Relaxed structures from a DFT study of NbI5 adsorbed on Si-terminated NbSi2(10-12)

They can include metastable forms and reference structures, such as a clean host or a free molecule. Learned potentials proposed many of the starting structures, and made any amorphous part.

A slab (I5Nb28Si60), relaxed in rev-vdW-DF2 with the first 45 atoms held:
93
Lattice="14.3393 0 0 -4.658 10.7008 0 0 0 25" pbc="T T F"
Si 10.837 1.617 6
Si 6.56 2.243 6.037
Si -0.275 5.184 6
Si 9.787 5.81 6.037
Si 2.952 8.751 6
Si -1.325 9.377 6.037
Si 13.782 0.504 6.487
Si 2.67 4.071 6.487
Si 5.897 7.638 6.487
Nb 8.364 0.541 6.881
Si 4.105 1.081 6.863
Nb 11.592 4.108 6.881
Si 7.332 4.648 6.863
Nb 0.479 7.674 6.881
Si 10.559 8.215 6.863
Nb 0.284 2.986 7.313
Nb 3.511 6.553 7.313
Nb 6.738 10.12 7.313
Nb 1.702 0.082 7.744
Nb 4.929 3.648 7.744
Nb 8.156 7.215 7.744
Si 9.119 3.031 7.763
Si -1.993 6.598 7.763
Si 1.234 10.165 7.763
Si 12.238 1.901 8.138
Si 1.126 5.468 8.138
Si 4.353 9.035 8.138
Si 6.803 2.023 8.588
Si 2.526 2.649 8.626
Si 10.03 5.59 8.588
Si 5.753 6.216 8.626
Si -1.082 9.157 8.588
Si 8.981 9.783 8.626
Si 9.748 0.911 9.076
Si -1.364 4.478 9.076
Si 1.863 8.045 9.076
Nb 4.331 0.947 9.47
Si 0.071 1.487 9.451
Nb 7.558 4.514 9.47
Si 3.298 5.054 9.451
Nb 10.785 8.081 9.47
Si 6.525 8.621 9.451
Nb 10.589 3.393 9.901
Nb -0.523 6.96 9.901
Nb 2.704 10.526 9.901
Nb 12.001 0.497 10.302
Nb 0.893 4.059 10.302
Si 8.319 6.994 10.329
Nb 4.13 7.63 10.327
Si -2.784 10.57 10.338
Si 5.09 3.44 10.358
Si 8.231 2.312 10.714
Si 11.447 5.872 10.706
Si 0.327 9.413 10.718
Si 4.962 10.217 11.123
Si 2.714 2.406 11.241
Si 12.834 3.064 11.168
Si 5.932 5.945 11.242
Si 1.712 6.638 11.188
Si 9.17 9.556 11.212
Si 5.763 1.323 11.616
Si 8.944 4.861 11.704
Si -2.18 8.474 11.691
Nb 0.297 1.386 12.024
Nb 3.505 4.965 12.006
Nb 6.758 8.525 12.013
Si 10.478 1.863 12.182
Si -0.639 5.444 12.17
Si 2.611 8.969 12.175
Nb 9.824 7.346 12.424
Nb 3.38 0.193 12.486
Nb 6.572 3.735 12.567
Si 12.286 0.25 12.938
Nb 7.987 0.937 12.912
Nb 11.196 4.433 12.865
Nb 0.056 8.02 12.907
Si 1.113 3.807 12.95
Si 4.418 7.265 12.998
Si 7.487 6.306 13.095
Si -3.772 9.817 13.188
Si 4.073 2.776 13.254
Si -2.205 6.771 13.522
Si 4.894 9.617 13.456
Si 1.143 10.333 13.458
Si 12.876 2.645 13.581
Si 9.021 3.282 13.598
Si 1.649 6.132 13.591
Nb 5.385 1.512 15.103
I -1.09 9.648 15.203
I 6.465 4.194 15.444
I 2.801 2.703 15.717
I 8.091 0.876 15.787
I 5.24 1.2 17.926

A slab (I5Nb28Si60), relaxed in rev-vdW-DF2 with the first 45 atoms held:
93
Lattice="14.3393 0 0 -4.658 10.7008 0 0 0 25" pbc="T T F"
Si 10.837 1.617 6
Si 6.56 2.243 6.037
Si -0.275 5.184 6
Si 9.787 5.81 6.037
Si 2.952 8.751 6
Si -1.325 9.377 6.037
Si 13.782 0.504 6.487
Si 2.67 4.071 6.487
Si 5.897 7.638 6.487
Nb 8.364 0.541 6.881
Si 4.105 1.081 6.863
Nb 11.592 4.108 6.881
Si 7.332 4.648 6.863
Nb 0.479 7.674 6.881
Si 10.559 8.215 6.863
Nb 0.284 2.986 7.313
Nb 3.511 6.553 7.313
Nb 6.738 10.12 7.313
Nb 1.702 0.082 7.744
Nb 4.929 3.648 7.744
Nb 8.156 7.215 7.744
Si 9.119 3.031 7.763
Si -1.993 6.598 7.763
Si 1.234 10.165 7.763
Si 12.238 1.901 8.138
Si 1.126 5.468 8.138
Si 4.353 9.035 8.138
Si 6.803 2.023 8.588
Si 2.526 2.649 8.626
Si 10.03 5.59 8.588
Si 5.753 6.216 8.626
Si -1.082 9.157 8.588
Si 8.981 9.783 8.626
Si 9.748 0.911 9.076
Si -1.364 4.478 9.076
Si 1.863 8.045 9.076
Nb 4.331 0.947 9.47
Si 0.071 1.487 9.451
Nb 7.558 4.514 9.47
Si 3.298 5.054 9.451
Nb 10.785 8.081 9.47
Si 6.525 8.621 9.451
Nb 10.589 3.393 9.901
Nb -0.523 6.96 9.901
Nb 2.704 10.526 9.901
Nb 12.002 0.491 10.304
Nb 0.893 4.057 10.299
Si 8.316 6.994 10.328
Si -2.79 10.567 10.341
Si 5.085 3.426 10.36
Nb 4.142 7.651 10.419
Si 8.229 2.317 10.706
Si 11.437 5.87 10.708
Si 0.296 9.415 10.714
Si 2.718 2.408 11.249
Si 12.834 3.059 11.166
Si 5.991 5.91 11.152
Si 1.73 6.636 11.21
Si 9.18 9.555 11.208
Si 4.978 10.268 11.166
Si 5.746 1.318 11.617
Si 8.922 4.866 11.717
Si -2.202 8.474 11.701
Nb 0.296 1.381 12.023
Nb 3.511 4.941 12.022
Nb 6.779 8.522 11.998
Si 2.476 8.968 12.076
Si 10.486 1.842 12.178
Si -0.643 5.436 12.17
Nb 9.799 7.339 12.43
Nb 3.367 0.187 12.495
Nb 6.556 3.72 12.59
Nb 7.957 0.935 12.862
Si 1.105 3.779 12.944
Nb 11.188 4.423 12.865
Nb 0.031 8.011 12.912
Si 12.302 0.204 12.956
Si 7.404 6.312 13.15
Si 4.814 6.912 13.156
Si -3.795 9.809 13.208
Si 4.077 2.749 13.289
Si 4.566 9.236 13.31
Si -2.228 6.756 13.517
Si 1.119 10.323 13.463
Si 12.844 2.604 13.571
Si 9.023 3.244 13.58
Si 1.6 6.085 13.597
Nb 5.448 1.464 15.138
I -1.124 9.633 15.21
I 6.629 4.066 15.498
I 8.193 0.694 15.697
I 2.933 2.781 15.778
I 5.362 1.082 17.933

A slab (I5Nb28Si60), relaxed in rev-vdW-DF2 with the first 45 atoms held:
93
Lattice="14.3393 0 0 -4.658 10.7008 0 0 0 25" pbc="T T F"
Si 10.837 1.617 6
Si 6.56 2.243 6.037
Si -0.275 5.184 6
Si 9.787 5.81 6.037
Si 2.952 8.751 6
Si -1.325 9.377 6.037
Si 13.782 0.504 6.487
Si 2.67 4.071 6.487
Si 5.897 7.638 6.487
Nb 8.364 0.541 6.881
Si 4.105 1.081 6.863
Nb 11.592 4.108 6.881
Si 7.332 4.648 6.863
Nb 0.479 7.674 6.881
Si 10.559 8.215 6.863
Nb 0.284 2.986 7.313
Nb 3.511 6.553 7.313
Nb 6.738 10.12 7.313
Nb 1.702 0.082 7.744
Nb 4.929 3.648 7.744
Nb 8.156 7.215 7.744
Si 9.119 3.031 7.763
Si -1.993 6.598 7.763
Si 1.234 10.165 7.763
Si 12.238 1.901 8.138
Si 1.126 5.468 8.138
Si 4.353 9.035 8.138
Si 6.803 2.023 8.588
Si 2.526 2.649 8.626
Si 10.03 5.59 8.588
Si 5.753 6.216 8.626
Si -1.082 9.157 8.588
Si 8.981 9.783 8.626
Si 9.748 0.911 9.076
Si -1.364 4.478 9.076
Si 1.863 8.045 9.076
Nb 4.331 0.947 9.47
Si 0.071 1.487 9.451
Nb 7.558 4.514 9.47
Si 3.298 5.054 9.451
Nb 10.785 8.081 9.47
Si 6.525 8.621 9.451
Nb 10.589 3.393 9.901
Nb -0.523 6.96 9.901
Nb 2.704 10.526 9.901
Nb 11.997 0.49 10.301
Si 5.101 3.437 10.338
Si 8.322 6.999 10.321
Nb 4.132 7.639 10.303
Si -2.788 10.544 10.334
Nb 0.899 4.093 10.411
Si 8.231 2.294 10.702
Si 11.403 5.87 10.697
Si 0.333 9.438 10.72
Si 2.725 2.394 11.192
Si 12.837 3.072 11.187
Si 1.769 6.745 11.163
Si 9.171 9.541 11.232
Si 4.946 10.206 11.167
Si 5.923 5.98 11.267
Si 5.724 1.298 11.715
Si 8.958 4.863 11.739
Si -2.166 8.472 11.729
Nb 0.256 1.322 11.989
Nb 3.521 4.967 12.031
Nb 6.751 8.54 12.011
Si -0.847 5.468 12.077
Si 10.484 1.861 12.15
Si 2.617 9.014 12.179
Nb 3.35 0.201 12.441
Nb 6.636 3.748 12.42
Nb 9.836 7.34 12.398
Nb 7.971 0.866 12.857
Nb 11.2 4.429 12.871
Nb 0.091 7.995 12.892
Si 12.245 0.235 12.951
Si 4.413 7.347 12.965
Si 4.281 2.812 13.121
Si 7.51 6.33 13.103
Si 1.324 3.206 13.198
Si 1.245 5.58 13.161
Si -3.724 9.766 13.212
Si 12.852 2.575 13.613
Si 9.007 3.166 13.593
Si -2.224 6.865 13.614
Si 4.938 9.726 13.578
Si 1.088 10.356 13.573
Nb 2.451 4.479 15.059
I 6.773 4.981 15.158
I 3.532 1.639 15.342
I 1.503 7.275 15.468
I 0.18 3.491 16.302
I 3.773 4.937 17.451

A slab (I5Nb28Si60), relaxed in rev-vdW-DF2 with the first 45 atoms held:
93
Lattice="14.3393 0 0 -4.658 10.7008 0 0 0 25" pbc="T T F"
Si 10.837 1.617 6
Si 6.56 2.243 6.037
Si -0.275 5.184 6
Si 9.787 5.81 6.037
Si 2.952 8.751 6
Si -1.325 9.377 6.037
Si 13.782 0.504 6.487
Si 2.67 4.071 6.487
Si 5.897 7.638 6.487
Nb 8.364 0.541 6.881
Si 4.105 1.081 6.863
Nb 11.592 4.108 6.881
Si 7.332 4.648 6.863
Nb 0.479 7.674 6.881
Si 10.559 8.215 6.863
Nb 0.284 2.986 7.313
Nb 3.511 6.553 7.313
Nb 6.738 10.12 7.313
Nb 1.702 0.082 7.744
Nb 4.929 3.648 7.744
Nb 8.156 7.215 7.744
Si 9.119 3.031 7.763
Si -1.993 6.598 7.763
Si 1.234 10.165 7.763
Si 12.238 1.901 8.138
Si 1.126 5.468 8.138
Si 4.353 9.035 8.138
Si 6.803 2.023 8.588
Si 2.526 2.649 8.626
Si 10.03 5.59 8.588
Si 5.753 6.216 8.626
Si -1.082 9.157 8.588
Si 8.981 9.783 8.626
Si 9.748 0.911 9.076
Si -1.364 4.478 9.076
Si 1.863 8.045 9.076
Nb 4.331 0.947 9.47
Si 0.071 1.487 9.451
Nb 7.558 4.514 9.47
Si 3.298 5.054 9.451
Nb 10.785 8.081 9.47
Si 6.525 8.621 9.451
Nb 10.589 3.393 9.901
Nb -0.523 6.96 9.901
Nb 2.704 10.526 9.901
Nb 12.001 0.494 10.309
Si 5.097 3.429 10.31
Nb 0.894 4.079 10.32
Si 8.307 6.998 10.313
Nb 4.12 7.636 10.324
Si -2.801 10.559 10.312
Si 8.22 2.31 10.72
Si 11.448 5.868 10.713
Si 0.336 9.435 10.73
Si 1.747 6.646 11.147
Si 4.945 10.167 11.143
Si 2.718 2.437 11.242
Si 12.84 3.055 11.166
Si 9.178 9.569 11.244
Si 5.947 6.005 11.254
Si 5.742 1.332 11.713
Si 8.935 4.909 11.688
Si -2.169 8.482 11.702
Nb 3.555 4.961 12.026
Nb 6.755 8.509 12.039
Nb 0.312 1.375 12.051
Si 2.539 8.994 12.144
Si 10.453 1.901 12.203
Si -0.634 5.427 12.207
Nb 3.351 0.222 12.399
Nb 6.586 3.78 12.394
Nb 9.801 7.349 12.397
Si 12.299 0.291 12.931
Nb 8.013 0.876 12.885
Si 1.185 3.787 12.938
Nb 11.183 4.425 12.868
Nb 0.104 7.969 12.878
Si 4.343 7.492 13.006
Si 4.172 2.66 13.193
Si 7.405 6.204 13.205
Si -3.715 9.777 13.214
Si -2.24 6.785 13.489
Si 12.893 2.693 13.582
Si 8.921 3.332 13.577
Si 1.826 6.127 13.607
Si 5.33 10.066 13.64
Si 0.894 10.415 13.628
Nb 2.499 9.002 15.018
I 7.396 1.126 15.658
I -0.268 8.226 15.685
I 2.73 6.127 16.026
I 5.321 9.199 16.089
I 2.214 9.183 17.993

A slab (I5Nb28Si60), relaxed in rev-vdW-DF2 with the first 45 atoms held:
93
Lattice="14.3393 0 0 -4.658 10.7008 0 0 0 25" pbc="T T F"
Si 10.837 1.617 6
Si 6.56 2.243 6.037
Si -0.275 5.184 6
Si 9.787 5.81 6.037
Si 2.952 8.751 6
Si -1.325 9.377 6.037
Si 13.782 0.504 6.487
Si 2.67 4.071 6.487
Si 5.897 7.638 6.487
Nb 8.364 0.541 6.881
Si 4.105 1.081 6.863
Nb 11.592 4.108 6.881
Si 7.332 4.648 6.863
Nb 0.479 7.674 6.881
Si 10.559 8.215 6.863
Nb 0.284 2.986 7.313
Nb 3.511 6.553 7.313
Nb 6.738 10.12 7.313
Nb 1.702 0.082 7.744
Nb 4.929 3.648 7.744
Nb 8.156 7.215 7.744
Si 9.119 3.031 7.763
Si -1.993 6.598 7.763
Si 1.234 10.165 7.763
Si 12.238 1.901 8.138
Si 1.126 5.468 8.138
Si 4.353 9.035 8.138
Si 6.803 2.023 8.588
Si 2.526 2.649 8.626
Si 10.03 5.59 8.588
Si 5.753 6.216 8.626
Si -1.082 9.157 8.588
Si 8.981 9.783 8.626
Si 9.748 0.911 9.076
Si -1.364 4.478 9.076
Si 1.863 8.045 9.076
Nb 4.331 0.947 9.47
Si 0.071 1.487 9.451
Nb 7.558 4.514 9.47
Si 3.298 5.054 9.451
Nb 10.785 8.081 9.47
Si 6.525 8.621 9.451
Nb 10.589 3.393 9.901
Nb -0.523 6.96 9.901
Nb 2.704 10.526 9.901
Nb 11.992 0.5 10.3
Si 5.097 3.423 10.344
Si 8.322 7 10.316
Nb 4.126 7.621 10.293
Si -2.783 10.563 10.338
Nb 0.904 4.07 10.375
Si 8.205 2.304 10.749
Si 11.431 5.871 10.705
Si 0.336 9.432 10.715
Si 2.766 2.372 11.145
Si 4.942 10.209 11.142
Si 12.848 3.08 11.201
Si 1.744 6.685 11.161
Si 9.167 9.551 11.187
Si 5.948 5.983 11.277
Si 5.733 1.312 11.741
Si 8.925 4.882 11.715
Si -2.185 8.496 11.721
Nb 0.293 1.349 12.038
Nb 3.534 4.989 11.98
Nb 6.76 8.541 12.004
Si -0.746 5.42 12.133
Si 2.622 8.992 12.133
Si 10.477 1.869 12.187
Nb 9.827 7.348 12.392
Nb 3.35 0.215 12.517
Nb 6.548 3.755 12.5
Nb 0.06 7.937 12.804
Si 12.275 0.212 12.939
Nb 11.175 4.432 12.875
Si 4.389 7.338 12.94
Nb 7.991 0.877 12.966
Si 1.413 3.465 13.082
Si 7.521 6.353 13.136
Si -3.812 9.773 13.2
Si 3.949 2.86 13.257
Si 1.391 5.734 13.386
Si -2.233 6.809 13.546
Si 5.049 9.737 13.512
Si 12.732 2.535 13.597
Si 8.973 3.261 13.568
Si 1.053 10.116 13.57
Nb 5.378 1.517 14.735
I 6.621 5.106 15.172
I -1.623 10.629 15.411
I 1.088 7.276 15.531
I 7.952 1.274 15.882
I 4.584 2.733 17.11

A slab (I5Nb28Si60), relaxed in rev-vdW-DF2 with the first 45 atoms held:
93
Lattice="14.3393 0 0 -4.658 10.7008 0 0 0 25" pbc="T T F"
Si 10.837 1.617 6
Si 6.56 2.243 6.037
Si -0.275 5.184 6
Si 9.787 5.81 6.037
Si 2.952 8.751 6
Si -1.325 9.377 6.037
Si 13.782 0.504 6.487
Si 2.67 4.071 6.487
Si 5.897 7.638 6.487
Nb 8.364 0.541 6.881
Si 4.105 1.081 6.863
Nb 11.592 4.108 6.881
Si 7.332 4.648 6.863
Nb 0.479 7.674 6.881
Si 10.559 8.215 6.863
Nb 0.284 2.986 7.313
Nb 3.511 6.553 7.313
Nb 6.738 10.12 7.313
Nb 1.702 0.082 7.744
Nb 4.929 3.648 7.744
Nb 8.156 7.215 7.744
Si 9.119 3.031 7.763
Si -1.993 6.598 7.763
Si 1.234 10.165 7.763
Si 12.238 1.901 8.138
Si 1.126 5.468 8.138
Si 4.353 9.035 8.138
Si 6.803 2.023 8.588
Si 2.526 2.649 8.626
Si 10.03 5.59 8.588
Si 5.753 6.216 8.626
Si -1.082 9.157 8.588
Si 8.981 9.783 8.626
Si 9.748 0.911 9.076
Si -1.364 4.478 9.076
Si 1.863 8.045 9.076
Nb 4.331 0.947 9.47
Si 0.071 1.487 9.451
Nb 7.558 4.514 9.47
Si 3.298 5.054 9.451
Nb 10.785 8.081 9.47
Si 6.525 8.621 9.451
Nb 10.589 3.393 9.901
Nb -0.523 6.96 9.901
Nb 2.704 10.526 9.901
Nb 11.991 0.5 10.3
Si 5.097 3.423 10.344
Si 8.322 6.999 10.315
Nb 4.126 7.621 10.293
Si -2.783 10.563 10.337
Nb 0.904 4.07 10.376
Si 8.205 2.304 10.749
Si 11.431 5.871 10.705
Si 0.336 9.432 10.714
Si 2.765 2.373 11.145
Si 4.942 10.208 11.141
Si 12.848 3.081 11.201
Si 1.744 6.684 11.161
Si 9.166 9.551 11.186
Si 5.947 5.982 11.277
Si 5.733 1.311 11.741
Si 8.925 4.882 11.715
Si -2.185 8.496 11.72
Nb 0.292 1.349 12.038
Nb 3.534 4.989 11.98
Nb 6.76 8.541 12.004
Si -0.747 5.42 12.132
Si 2.623 8.99 12.134
Si 10.478 1.869 12.187
Nb 9.826 7.348 12.391
Nb 3.35 0.215 12.516
Nb 6.548 3.754 12.501
Nb 0.06 7.936 12.804
Si 12.275 0.212 12.939
Nb 11.175 4.432 12.874
Si 4.39 7.34 12.94
Nb 7.991 0.876 12.967
Si 1.413 3.464 13.084
Si 7.521 6.353 13.136
Si -3.811 9.773 13.198
Si 3.95 2.861 13.256
Si 1.39 5.732 13.386
Si -2.234 6.808 13.545
Si 5.056 9.743 13.511
Si 12.731 2.535 13.598
Si 8.973 3.26 13.568
Si 1.054 10.113 13.572
Nb 5.38 1.517 14.731
I 6.623 5.107 15.171
I -1.615 10.625 15.412
I 1.081 7.273 15.531
I 7.952 1.272 15.882
I 4.588 2.741 17.104
